Relaxed structures: Fm-3m NaBr(100) on Fm-3m LaP(100)

5 cells of NaBr(100) on 5 of LaP(100), with [03-1] along [01-3]; the film is strained by +2.7% and +2.7% in the plane and −0.9% along its normal. The learned potential PET-MAD placed the film on the substrate, for up to three pairs of terminations. DFT then relaxed up to 6 Å on each side of the interface, with the rest of the substrate held and the rest of the film rigid, and the same atoms of each slab alone.

The interface (35 Br, 40 La, 35 Na and 40 P atoms), relaxed in r2SCAN+rVV10:
150
Lattice="4.2778 8.5556 0 -8.5556 4.2778 0 0 0 56" pbc="T T F"
P -0.001 0.009 6.942
P -4.279 4.287 6.942
P -0.001 4.287 6.942
P -4.279 8.565 6.942
P -0.001 8.565 6.942
La -2.137 2.151 6.994
La -6.415 6.429 6.994
La -2.137 6.429 6.994
La 2.141 6.429 6.994
La -2.137 10.707 6.994
La 0.003 0.008 9.937
P -2.145 2.144 9.905
La -4.275 4.286 9.937
La 0.003 4.286 9.937
P -6.423 6.421 9.905
P -2.145 6.422 9.905
P 2.133 6.421 9.905
La -4.275 8.564 9.937
La 0.003 8.564 9.937
P -2.145 10.699 9.905
P 0 0 12.917
La -2.139 2.139 12.917
P -4.278 4.278 12.917
P 0 4.278 12.917
La -6.417 6.417 12.917
La -2.139 6.417 12.917
La 2.139 6.417 12.917
P -4.278 8.556 12.917
P 0 8.556 12.917
La -2.139 10.694 12.917
La 0 0 15.942
P -2.139 2.139 15.942
La -4.278 4.278 15.942
La 0 4.278 15.942
P -6.417 6.417 15.942
P -2.139 6.417 15.942
P 2.139 6.417 15.942
La -4.278 8.556 15.942
La 0 8.556 15.942
P -2.139 10.694 15.942
P 0 0 18.967
La -2.139 2.139 18.967
P -4.278 4.278 18.967
P 0 4.278 18.967
La -6.417 6.417 18.967
La -2.139 6.417 18.967
La 2.139 6.417 18.967
P -4.278 8.556 18.967
P 0 8.556 18.967
La -2.139 10.694 18.967
La 0 0 21.992
P -2.139 2.139 21.992
La -4.278 4.278 21.992
La 0 4.278 21.992
P -6.417 6.417 21.992
P -2.139 6.417 21.992
P 2.139 6.417 21.992
La -4.278 8.556 21.992
La 0 8.556 21.992
P -2.139 10.694 21.992
La -2.138 2.135 25.016
P -4.278 4.274 25.018
P 0.001 4.273 25.011
La -6.417 6.414 25.016
La -2.138 6.414 25.016
La 2.139 6.413 25.017
P -4.276 8.553 25.012
P -0.002 8.551 25.011
P 4.277 8.554 25.012
La -2.139 10.69 25.016
P -2.146 2.141 27.996
La -4.277 4.272 27.999
La 0.007 4.276 28.006
P -6.409 6.403 27.996
P -2.148 6.404 27.996
P 2.14 6.411 27.989
La 0.003 8.543 28.006
La 4.27 8.548 28.007
La -4.281 8.557 28.007
P -2.132 10.697 27.996
Na -2.133 2.187 30.884
Na -6.423 6.351 30.876
Na -2.199 6.416 30.886
Na -2.085 10.681 30.875
Na 2.144 6.406 31
Br 0.086 4.257 31.121
Br -0.022 8.456 31.123
Br -4.258 8.631 31.131
Br 4.188 8.575 31.134
Br -4.275 4.263 31.258
Br 2.205 6.354 34.263
Na -4.208 4.215 34.449
Br -1.262 3.73 34.479
Br -7.148 4.687 34.472
Na -0.753 6.837 34.526
Br -3.72 7.158 34.465
Na -6.829 7.666 34.535
Na 2.699 9.318 34.522
Br -0.4 9.828 34.486
Na -3.377 10.144 34.532
Na -1.209 3.783 37.393
Br -4.203 4.211 37.393
Na -7.198 4.639 37.393
Na 2.213 6.35 37.393
Br -0.781 6.778 37.393
Na -3.776 7.205 37.393
Br -6.77 7.633 37.393
Br 2.641 9.344 37.393
Na -0.353 9.772 37.393
Br -3.348 10.2 37.393
Br -1.209 3.783 40.313
Na -4.203 4.211 40.313
Br -7.198 4.639 40.313
Br 2.213 6.35 40.313
Na -0.781 6.778 40.313
Br -3.776 7.205 40.313
Na -6.77 7.633 40.313
Na 2.641 9.344 40.313
Br -0.353 9.772 40.313
Na -3.348 10.2 40.313
Na -1.209 3.783 43.233
Br -4.203 4.211 43.233
Na -7.198 4.639 43.233
Na 2.213 6.35 43.233
Br -0.781 6.778 43.233
Na -3.776 7.205 43.233
Br -6.77 7.633 43.233
Br 2.641 9.344 43.233
Na -0.353 9.772 43.233
Br -3.348 10.2 43.233
Br -1.209 3.78 46.14
Br -7.197 4.636 46.14
Br 2.214 6.347 46.14
Br -3.775 7.202 46.14
Br -0.353 9.769 46.14
Na -4.19 4.216 46.176
Na -0.768 6.783 46.176
Na -6.757 7.638 46.176
Na 2.655 9.349 46.176
Na -3.334 10.205 46.176
Na -1.203 3.782 49.013
Na -7.192 4.638 49.013
Na 2.219 6.349 49.013
Na -3.77 7.204 49.013
Na -0.347 9.771 49.013
Br -4.199 4.206 49.133
Br -0.777 6.773 49.133
Br -6.766 7.629 49.133
Br 2.645 9.34 49.133
Br -3.344 10.195 49.133

The strained slab of Fm-3m NaBr(100) alone (35 Br and 35 Na atoms), relaxed in r2SCAN+rVV10:
70
Lattice="4.2778 8.5556 0 -8.5556 4.2778 0 0 0 30.72" pbc="T T F"
Br -4.201 4.202 6.539
Br -0.779 6.769 6.539
Br -6.768 7.624 6.539
Br 2.643 9.335 6.539
Br -3.345 10.191 6.539
Na -1.206 3.776 6.659
Na -7.195 4.631 6.659
Na 2.216 6.342 6.659
Na -3.773 7.198 6.659
Na -0.35 9.764 6.659
Br -1.21 3.775 9.534
Na -4.204 4.204 9.499
Br -7.199 4.631 9.534
Br 2.212 6.342 9.534
Na -0.781 6.77 9.499
Br -3.777 7.197 9.534
Na -6.77 7.626 9.499
Na 2.641 9.337 9.499
Br -0.355 9.764 9.534
Na -3.348 10.192 9.499
Na -1.212 3.777 12.441
Br -4.207 4.205 12.441
Na -7.201 4.633 12.441
Na 2.21 6.344 12.441
Br -0.785 6.771 12.441
Na -3.779 7.199 12.441
Br -6.774 7.627 12.441
Br 2.638 9.338 12.441
Na -0.357 9.766 12.441
Br -3.351 10.194 12.441
Br -1.212 3.777 15.361
Na -4.207 4.205 15.361
Br -7.201 4.633 15.361
Br 2.21 6.344 15.361
Na -0.785 6.771 15.361
Br -3.779 7.199 15.361
Na -6.774 7.627 15.361
Na 2.638 9.338 15.361
Br -0.357 9.766 15.361
Na -3.351 10.194 15.361
Na -1.212 3.777 18.28
Br -4.207 4.205 18.28
Na -7.201 4.633 18.28
Na 2.21 6.344 18.28
Br -0.785 6.771 18.28
Na -3.779 7.199 18.28
Br -6.774 7.627 18.28
Br 2.638 9.338 18.28
Na -0.357 9.766 18.28
Br -3.351 10.194 18.28
Br -1.212 3.774 21.188
Na -4.193 4.21 21.224
Br -7.201 4.63 21.188
Br 2.21 6.341 21.188
Na -0.771 6.777 21.224
Br -3.779 7.196 21.188
Na -6.76 7.632 21.224
Na 2.651 9.343 21.224
Br -0.356 9.763 21.188
Na -3.338 10.199 21.224
Na -1.206 3.776 24.061
Na -7.195 4.632 24.061
Na 2.216 6.343 24.061
Na -3.773 7.198 24.061
Na -0.351 9.765 24.061
Br -4.203 4.2 24.181
Br -0.78 6.767 24.181
Br -6.769 7.623 24.181
Br 2.642 9.334 24.181
Br -3.347 10.189 24.181
